Computed properties of Ba2SrCaP2O (Cmme)

This crystal was built from Ba2Sr2P2O (I4/mmm; itself a constructed crystal) by replacing 50% of the Sr by Ca in an ordered pattern, then rearranging the Ca and Sr atoms into a pattern of space group Cmme.

Method
We optimised the atoms and lattice with plane-wave HSE06 in VASP, keeping the symmetry. For comparison we relaxed it with r2SCAN (VASP) and the machine-learned potential SevenNet-0.

Computing times, on virtual CPUs of a shared AMD EPYC server
Method | k-points | One run
HSE06 (VASP) | 3×3×3 | 15 min on 16 CPUs
r2SCAN (VASP) | 4×4×4 | 3.5 min on 6 CPUs
MS-PBEl (VASP) | 4×4×4 | 2.4 min on 12 CPUs
TPSS (VASP) | 4×4×4 | 48 min on 2 CPUs
B1WC (VASP) | 2×2×2 | 3.5 min on 8 CPUs
SevenNet-0 | n/a | under 1 s on 1 CPU
One run is the wall time to compute the 14-atom cell from scratch, at fixed geometry with those k-points, plus any analysis of its bands, orbitals and charges, which differs between methods. Semilocal runs correct the energies, forces and stresses of HSE06 (VASP) for a coarse k-mesh, and a single run's time leaves them out.

The formation energy's elemental references include orthorhombic P. The HSE06 k-mesh is coarse, which can put its gap about 0.05 eV off.

Properties
Property | HSE06 | r2SCAN | SevenNet-0
Band gap (eV) | 1.23 | 0.88 | n/a
Formation energy (eV/atom) | −1.722 | −1.854 | −1.636
Volume per atom (Å³) | 27.02 | 27.17 | 27.33
Bulk modulus (GPa) | n/a | n/a | 49
Harmonic-mean electron mass (m_e) | n/a | 0.264 | n/a
Harmonic-mean hole mass (m_e) | n/a | 0.35 | n/a

In HSE06 the gap is direct in this ordered cell. PBEsol in the program VASP disagrees on the band gap, giving 0.44 eV. LDA in the program Quantum ESPRESSO disagrees on the band gap, giving 0.46 eV.

Stability
At 0 K, SevenNet-0 finds no imaginary vibration in a supercell of 56 atoms.

Structure
data_Ba2SrCaP2O
_symmetry_space_group_name_H-M 'Cmme'
_symmetry_Int_Tables_number 67
_cell_length_a 6.718
_cell_length_b 16.717
_cell_length_c 6.736
_cell_angle_alpha 90
_cell_angle_beta 90
_cell_angle_gamma 90
loop_
_atom_site_label
_atom_site_fract_x
_atom_site_fract_y
_atom_site_fract_z
O1 0 0.25 0.7344
P1 0 0.122 0.2552
Ca1 0.25 0.25 0.5
Sr1 0.25 0.25 0
Ba1 0 0.0782 0.7439